Relaxed point defects in NaCa12Sn4SbTe18 (P4mm)

Each is one defect in a periodic cell, named by the atoms that it adds and removes. Nearby atoms may have rearranged, and its site needn't be the most stable one. Unless it was free, the lattice is the bulk crystal's, which may come from another functional.

One Ca vacancy (Ca23Na2Sb2Sn8Te36), relaxed in r2SCAN:
71
Lattice="0 0 12.724 13.5816 0 0 13.5816 13.5816 12.724" pbc="T T T"
Na -0.001 0 0.023
Ca 4.528 0 0.02
Ca 9.076 0 0.011
Te 0.007 0 3.19
Te 4.507 0 3.189
Te 9.075 0 3.187
Ca 6.805 2.237 3.188
Ca 11.38 2.232 3.187
Ca 15.751 2.253 3.189
Ca 13.593 4.525 6.31
Sn 18.008 4.609 6.336
Na 0.002 0 6.357
Ca 4.528 0 6.356
Ca 9.076 0 6.36
Te 6.814 2.267 6.376
Te 2.363 2.358 6.375
Te 11.232 2.353 6.388
Sn 9.061 4.483 6.355
Te 11.308 6.791 6.379
Te 15.881 6.791 6.402
Te 20.361 6.791 6.364
Te 9.078 0 9.549
Ca 11.383 2.215 9.549
Te 13.586 4.514 9.55
Te 4.598 4.572 9.539
Te 9.007 4.583 9.529
Sb 20.354 6.791 9.546
Te 9.007 8.999 9.529
Te 18.179 9.009 9.539
Te 13.586 9.068 9.55
Te 0.013 0 9.551
Te 4.524 0 9.551
Ca 6.807 2.22 9.551
Ca 15.792 2.218 9.551
Ca 11.377 6.791 9.551
Ca 15.81 6.791 9.552
Te 6.815 2.267 12.725
Te 2.364 2.359 12.727
Te 11.235 2.351 12.711
Te 11.308 6.791 12.722
Te 15.883 6.791 12.699
Te 20.363 6.791 12.725
Te 11.235 11.23 12.711
Te 15.945 11.223 12.727
Te 20.396 11.315 12.725
Sn 9.062 4.482 12.776
Ca 13.593 4.525 12.788
Sn 18.01 4.61 12.778
Sn 18.01 8.972 12.778
Ca 13.593 9.056 12.788
Sn 22.644 9.099 12.776
Te 13.551 4.477 15.912
Te 4.611 4.572 15.905
Te 9.031 4.574 15.896
Ca 11.445 6.791 15.912
Sb 20.216 6.791 15.913
Te 9.031 9.008 15.896
Te 18.193 9.009 15.905
Te 13.551 9.104 15.912
Ca 11.38 11.349 15.911
Ca 15.751 11.328 15.913
Ca 20.386 11.345 15.912
Ca 13.593 9.056 19.034
Sn 18.008 8.973 19.06
Sn 22.643 9.099 19.079
Te 11.232 11.229 19.112
Te 15.945 11.223 19.099
Te 20.395 11.314 19.1
Ca 11.383 11.367 22.273
Ca 15.792 11.363 22.275
Ca 20.388 11.362 22.275
